Relaxed structures: P6/mmm LaGa2(0001) on Pmn21 Cu2HgSiS4(010)

6 cells of LaGa2(0001) on 2 of Cu2HgSiS4(010), with [1-100] along [100]; the film is strained by +2.2% and −2.7% in the plane and +0.6% along its normal. The learned potential PET-MAD placed the film on the substrate, for up to three pairs of terminations. DFT then relaxed up to 6 Å on each side of the interface, with the rest of the substrate held and the rest of the film rigid, and the same atoms of each slab alone.

The interface (32 Cu, 36 Ga, 16 Hg, 18 La, 64 S and 16 Si atoms), relaxed in r2SCAN+rVV10:
182
Lattice="0 7.58 0 -12.498 0 0 0 0 50.4" pbc="T T F"
S -7.129 1.705 6.917
S -0.88 1.705 6.917
S -7.134 5.898 6.909
S -0.885 5.898 6.909
S -10.461 0.006 7.548
S -4.212 0.006 7.548
Cu -9.2 1.817 7.681
Cu -2.951 1.817 7.681
Cu -9.204 5.772 7.675
Cu -2.955 5.772 7.675
Si -6.332 0.009 7.919
Si -0.083 0.009 7.919
Hg -6.313 3.809 8.094
Hg -0.064 3.809 8.094
S -9.999 3.794 8.311
S -3.75 3.794 8.311
Hg -9.321 0.004 10.006
S -6.771 0.001 10.043
Hg -3.072 0.004 10.006
S -0.522 0.001 10.043
Si -9.4 3.795 10.369
Si -3.151 3.795 10.369
S -7.271 3.791 10.527
S -1.022 3.791 10.527
Cu -12.497 1.874 11.226
Cu -6.248 1.874 11.226
Cu -12.494 5.706 11.223
Cu -6.245 5.706 11.223
S -10.223 2.069 11.336
S -3.973 2.069 11.336
S -10.219 5.523 11.335
S -3.97 5.523 11.335
S -7.096 1.689 13.36
S -0.847 1.689 13.36
S -7.096 5.891 13.36
S -0.847 5.891 13.36
Cu -9.366 1.909 13.457
Cu -3.117 1.909 13.457
Cu -9.366 5.671 13.457
Cu -3.117 5.671 13.457
S -10.392 0 14.188
S -4.143 0 14.188
Si -6.273 0 14.386
Si -0.024 0 14.386
Hg -12.456 3.79 14.569
S -9.921 3.79 14.639
Hg -6.207 3.79 14.569
S -3.671 3.79 14.639
Hg -9.332 0 16.537
S -6.796 0 16.467
Hg -3.083 0 16.537
S -0.547 0 16.467
Si -9.398 3.79 16.72
Si -3.149 3.79 16.72
S -7.268 3.79 16.918
S -1.019 3.79 16.918
Cu -12.49 1.881 17.648
Cu -6.241 1.881 17.648
Cu -12.49 5.699 17.648
Cu -6.241 5.699 17.648
S -10.221 2.101 17.745
S -3.972 2.101 17.745
S -10.221 5.479 17.745
S -3.972 5.479 17.745
S -7.096 1.689 19.78
S -0.847 1.689 19.78
S -7.096 5.891 19.78
S -0.847 5.891 19.78
Cu -9.366 1.909 19.877
Cu -3.117 1.909 19.877
Cu -9.366 5.671 19.877
Cu -3.117 5.671 19.877
S -10.392 0 20.608
S -4.143 0 20.608
Si -6.273 0 20.805
Si -0.024 0 20.805
Hg -12.456 3.79 20.989
Hg -6.207 3.79 20.989
S -9.921 3.79 21.058
S -3.671 3.79 21.058
S -6.796 0 22.887
S -0.547 0 22.887
Hg -9.332 0 22.956
Hg -3.083 0 22.956
Si -9.398 3.79 23.14
Si -3.149 3.79 23.14
S -7.268 3.79 23.337
S -1.019 3.79 23.337
Cu -12.49 1.881 24.068
Cu -6.241 1.881 24.068
Cu -12.49 5.699 24.068
Cu -6.241 5.699 24.068
S -10.221 2.101 24.165
S -3.972 2.101 24.165
S -10.221 5.479 24.165
S -3.972 5.479 24.165
S -7.125 1.584 26.146
S -0.884 1.761 26.155
S -7.046 5.641 26.151
Cu -9.3 5.807 26.219
Cu -9.395 1.903 26.324
Cu -3.156 1.869 26.322
S -0.89 5.914 26.265
Cu -3.185 5.492 26.394
S -4.187 7.483 26.902
Si -6.314 7.394 27.021
Si -0.083 0.091 27.225
S -10.427 7.546 27.204
Hg -12.365 3.816 27.417
S -9.834 3.93 27.379
S -3.75 3.661 27.733
Hg -6.403 3.36 27.976
S -7.068 7.25 29.038
S -0.541 0.427 29.315
Si -8.681 3.903 29.263
Hg -3.764 0.444 29.462
Hg -9.167 1.498 29.462
Cu -10.893 7.14 29.492
Cu -0.468 2.64 29.77
Si -3.223 4.076 29.778
Cu -6.774 5.147 29.783
S -1.231 4.785 29.9
Cu -6.2 1.441 30.006
S -4.639 5.437 30.694
S -9.685 6.529 31.235
S -3.162 2.66 31.441
S -11.512 2.672 31.523
S -7.051 2.534 31.682
La -3.339 0.08 32.604
La -9.341 3.953 32.561
La -7.457 0.062 32.765
La -11.582 0.203 32.778
La -1.074 3.937 32.849
La -5.168 3.919 33.048
Ga -9.455 1.395 34.789
Ga -1.139 6.475 34.845
Ga -5.269 1.357 34.905
Ga -1.156 1.406 34.86
Ga -11.521 5.178 34.994
Ga -7.403 5.161 34.952
Ga -5.293 6.462 35.002
Ga -3.184 5.193 35.184
Ga -9.463 6.48 35.22
Ga -7.373 2.636 35.334
Ga -3.198 2.648 35.285
Ga -11.54 2.654 35.286
La -11.561 0.142 37.233
La -7.365 0.13 37.252
La -3.199 0.137 37.267
La -9.468 3.945 37.255
La -5.298 3.944 37.298
La -1.114 3.951 37.284
Ga -9.459 1.395 39.522
Ga -5.293 1.395 39.522
Ga -1.127 1.395 39.522
Ga -11.541 2.68 39.522
Ga -7.375 2.68 39.522
Ga -3.209 2.68 39.522
Ga -11.542 5.185 39.522
Ga -7.376 5.185 39.522
Ga -3.21 5.185 39.522
Ga -9.459 6.471 39.522
Ga -5.292 6.471 39.522
Ga -1.127 6.471 39.522
La -11.536 0.142 41.7
La -7.37 0.142 41.7
La -3.204 0.142 41.7
La -9.453 3.932 41.7
La -5.287 3.932 41.7
La -1.121 3.932 41.7
Ga -9.457 1.382 43.631
Ga -5.291 1.382 43.631
Ga -1.125 1.382 43.631
Ga -11.541 2.672 43.628
Ga -7.375 2.672 43.628
Ga -3.209 2.672 43.628
Ga -11.54 5.172 43.631
Ga -7.374 5.172 43.631
Ga -3.208 5.172 43.631
Ga -9.458 6.462 43.628
Ga -5.292 6.462 43.628
Ga -1.126 6.462 43.628

The strained slab of P6/mmm LaGa2(0001) alone (36 Ga and 18 La atoms), relaxed in r2SCAN+rVV10:
54
Lattice="0 7.58 0 -12.498 0 0 0 0 24" pbc="T T F"
La -11.541 0.059 6.603
La -7.376 0.059 6.603
La -3.209 0.059 6.603
La -9.459 3.85 6.603
La -5.293 3.851 6.603
La -1.126 3.851 6.603
Ga -9.459 1.342 8.492
Ga -5.292 1.342 8.491
Ga -1.126 1.342 8.49
Ga -11.541 5.132 8.492
Ga -7.376 5.132 8.493
Ga -3.209 5.131 8.492
Ga -11.541 2.63 8.811
Ga -7.375 2.63 8.809
Ga -3.209 2.63 8.81
Ga -9.458 6.42 8.811
Ga -5.292 6.42 8.808
Ga -1.126 6.42 8.81
La -11.541 0.121 10.938
La -7.374 0.121 10.938
La -3.209 0.121 10.938
La -9.457 3.911 10.938
La -5.292 3.911 10.938
La -1.126 3.911 10.938
Ga -9.459 1.364 13.167
Ga -5.294 1.364 13.167
Ga -1.128 1.364 13.167
Ga -11.542 2.649 13.166
Ga -7.376 2.649 13.166
Ga -3.21 2.649 13.166
Ga -11.543 5.154 13.167
Ga -7.377 5.154 13.167
Ga -3.211 5.154 13.167
Ga -9.459 6.439 13.166
Ga -5.293 6.439 13.166
Ga -1.127 6.439 13.166
La -11.537 0.111 15.345
La -7.371 0.111 15.345
La -3.205 0.111 15.345
La -9.454 3.901 15.345
La -5.288 3.901 15.345
La -1.122 3.901 15.345
Ga -9.458 1.351 17.276
Ga -5.292 1.351 17.276
Ga -1.126 1.351 17.276
Ga -11.541 2.641 17.272
Ga -7.375 2.641 17.272
Ga -3.209 2.641 17.272
Ga -11.541 5.141 17.276
Ga -7.375 5.141 17.276
Ga -3.209 5.141 17.276
Ga -9.458 6.431 17.272
Ga -5.292 6.431 17.272
Ga -1.126 6.431 17.272

The interface (32 Cu, 36 Ga, 16 Hg, 18 La, 64 S and 16 Si atoms), relaxed in r2SCAN+rVV10:
182
Lattice="0 7.58 0 -12.498 0 0 0 0 50.4" pbc="T T F"
S -7.129 1.705 6.888
S -0.88 1.705 6.888
S -7.134 5.898 6.88
S -0.885 5.898 6.88
S -10.461 0.006 7.519
S -4.212 0.006 7.519
Cu -9.204 5.772 7.645
Cu -2.955 5.772 7.645
Cu -9.2 1.817 7.652
Cu -2.951 1.817 7.652
Si -6.332 0.009 7.89
Si -0.083 0.009 7.89
Hg -6.313 3.809 8.065
Hg -0.064 3.809 8.065
S -9.999 3.794 8.282
S -3.75 3.794 8.282
Hg -9.321 0.004 9.977
S -6.771 0.001 10.014
Hg -3.072 0.004 9.977
S -0.522 0.001 10.014
Si -9.4 3.795 10.34
Si -3.151 3.795 10.34
S -7.271 3.791 10.498
S -1.022 3.791 10.498
Cu -12.497 1.874 11.197
Cu -6.248 1.874 11.197
Cu -12.494 5.706 11.194
Cu -6.245 5.706 11.194
S -10.223 2.069 11.307
S -3.973 2.069 11.307
S -10.219 5.523 11.306
S -3.97 5.523 11.306
S -7.096 1.689 13.332
S -0.847 1.689 13.332
S -7.096 5.891 13.332
S -0.847 5.891 13.332
Cu -9.366 1.909 13.428
Cu -3.117 1.909 13.428
Cu -9.366 5.671 13.428
Cu -3.117 5.671 13.428
S -10.392 0 14.159
S -4.143 0 14.159
Si -6.273 0 14.356
Si -0.024 0 14.356
Hg -12.456 3.79 14.54
Hg -6.207 3.79 14.54
S -9.921 3.79 14.61
S -3.671 3.79 14.61
S -6.796 0 16.438
S -0.547 0 16.438
Hg -9.332 0 16.507
Hg -3.083 0 16.507
Si -9.398 3.79 16.691
Si -3.149 3.79 16.691
S -7.268 3.79 16.889
S -1.019 3.79 16.889
Cu -12.49 1.881 17.619
Cu -6.241 1.881 17.619
Cu -12.49 5.699 17.619
Cu -6.241 5.699 17.619
S -10.221 2.101 17.716
S -3.972 2.101 17.716
S -10.221 5.479 17.716
S -3.972 5.479 17.716
S -7.096 1.689 19.751
S -0.847 1.689 19.751
Cu -9.366 1.909 19.848
Cu -3.117 1.909 19.848
Cu -9.366 5.671 19.848
Cu -3.117 5.671 19.848
S -7.096 5.891 19.751
S -0.847 5.891 19.751
S -10.392 0 20.579
S -4.143 0 20.579
Si -6.273 0 20.776
Si -0.024 0 20.776
Hg -12.456 3.79 20.96
S -9.921 3.79 21.029
Hg -6.207 3.79 20.96
S -3.671 3.79 21.029
Hg -9.332 0 22.927
S -6.796 0 22.858
Hg -3.083 0 22.927
S -0.547 0 22.858
Si -9.398 3.79 23.111
Si -3.149 3.79 23.111
S -7.268 3.79 23.308
S -1.019 3.79 23.308
Cu -12.49 1.881 24.039
Cu -6.241 1.881 24.039
Cu -12.49 5.699 24.039
Cu -6.241 5.699 24.039
S -10.221 2.101 24.136
S -3.972 2.101 24.136
S -10.221 5.479 24.136
S -3.972 5.479 24.136
S -7.057 1.665 26.195
S -0.827 1.685 26.181
Cu -3.087 1.862 26.239
Cu -3.087 5.714 26.24
S -7.058 5.911 26.194
S -0.827 5.891 26.18
Cu -9.324 1.92 26.258
Cu -9.324 5.658 26.259
S -10.403 -0.001 26.871
S -4.093 7.578 27.057
Si -0.018 7.578 27.223
S -3.653 3.788 27.313
Si -6.22 7.578 27.268
Hg -12.444 3.788 27.391
S -9.898 3.788 27.426
Hg -6.206 3.788 27.37
Hg -9.158 7.567 29.055
S -0.479 7.575 29.343
Si -3.083 3.786 29.357
S -6.712 7.576 29.384
Hg -2.976 7.576 29.422
Si -9.363 3.784 29.507
S -7.232 3.786 29.726
S -0.986 3.785 29.719
S -10.233 2.002 30.354
S -3.998 2.135 30.382
S -3.998 5.437 30.383
S -10.235 5.565 30.357
Cu -0.046 1.879 30.726
Cu -0.048 5.69 30.727
Cu -6.327 1.957 30.773
Cu -6.327 5.613 30.774
Ga -9.618 1.318 32.685
Ga -3.379 2.487 32.723
Ga -3.379 5.083 32.723
Ga -9.618 6.252 32.687
Ga -1.269 1.23 32.82
Ga -1.269 6.339 32.822
Ga -7.503 2.538 32.914
Ga -7.503 5.031 32.914
Ga -5.502 1.23 33.036
Ga -11.759 2.538 33.048
Ga -11.759 5.032 33.05
Ga -5.502 6.339 33.038
La -3.347 7.575 34.827
La -9.611 3.784 34.867
La -5.441 3.784 34.92
La -1.398 3.785 34.889
La -11.687 7.575 34.885
La -7.641 7.575 34.909
Ga -9.645 1.247 37.155
Ga -5.479 1.247 37.155
Ga -1.313 1.247 37.155
Ga -11.728 2.532 37.155
Ga -7.562 2.532 37.155
Ga -3.396 2.532 37.155
Ga -11.728 5.037 37.155
Ga -7.562 5.037 37.155
Ga -3.396 5.037 37.155
Ga -9.645 6.322 37.155
Ga -5.479 6.322 37.155
Ga -1.313 6.322 37.155
La -9.638 3.784 39.317
La -5.472 3.784 39.317
La -1.306 3.784 39.317
La -11.721 7.574 39.317
La -7.555 7.574 39.317
La -3.389 7.574 39.317
Ga -11.725 2.528 41.637
Ga -7.559 2.528 41.637
Ga -3.393 2.528 41.637
Ga -9.642 6.318 41.637
Ga -5.476 6.318 41.637
Ga -1.31 6.318 41.637
Ga -9.643 1.243 41.66
Ga -5.477 1.243 41.66
Ga -1.311 1.243 41.66
Ga -11.726 5.033 41.66
Ga -7.56 5.033 41.66
Ga -3.394 5.033 41.66
La -9.644 3.783 43.585
La -5.478 3.783 43.585
La -1.312 3.783 43.585
La -11.727 7.572 43.585
La -7.561 7.572 43.585
La -3.395 7.572 43.585

The strained slab of P6/mmm LaGa2(0001) alone (36 Ga and 18 La atoms), relaxed in r2SCAN+rVV10:
54
Lattice="0 7.58 0 -12.498 0 0 0 0 24" pbc="T T F"
Ga -9.605 1.26 6.599
Ga -5.439 1.26 6.599
Ga -1.273 1.26 6.599
Ga -11.688 2.523 6.6
Ga -7.522 2.523 6.599
Ga -3.356 2.523 6.6
Ga -11.688 5.05 6.599
Ga -7.522 5.05 6.599
Ga -3.356 5.05 6.599
Ga -9.605 6.313 6.6
Ga -5.439 6.313 6.6
Ga -1.273 6.313 6.6
La -9.605 3.787 8.531
La -5.439 3.787 8.531
La -1.273 3.787 8.531
La -11.688 7.577 8.531
La -7.522 7.577 8.531
La -3.356 7.577 8.531
Ga -9.606 1.249 10.856
Ga -5.44 1.249 10.856
Ga -1.274 1.249 10.856
Ga -11.689 2.534 10.856
Ga -7.523 2.534 10.856
Ga -3.357 2.534 10.856
Ga -11.689 5.039 10.856
Ga -7.523 5.039 10.856
Ga -3.357 5.039 10.856
Ga -9.606 6.324 10.856
Ga -5.44 6.324 10.856
Ga -1.274 6.324 10.856
La -9.599 3.787 13.018
La -5.433 3.787 13.018
La -1.267 3.787 13.018
La -11.682 7.576 13.018
La -7.516 7.576 13.018
La -3.35 7.576 13.018
Ga -11.686 2.53 15.338
Ga -7.52 2.53 15.338
Ga -3.354 2.53 15.338
Ga -9.603 6.32 15.338
Ga -5.437 6.32 15.338
Ga -1.271 6.32 15.338
Ga -9.604 1.245 15.361
Ga -5.438 1.245 15.361
Ga -1.272 1.245 15.361
Ga -11.687 5.035 15.361
Ga -7.521 5.035 15.361
Ga -3.355 5.035 15.361
La -9.605 3.784 17.285
La -5.439 3.784 17.285
La -1.273 3.784 17.285
La -11.688 7.574 17.285
La -7.522 7.574 17.285
La -3.356 7.574 17.285
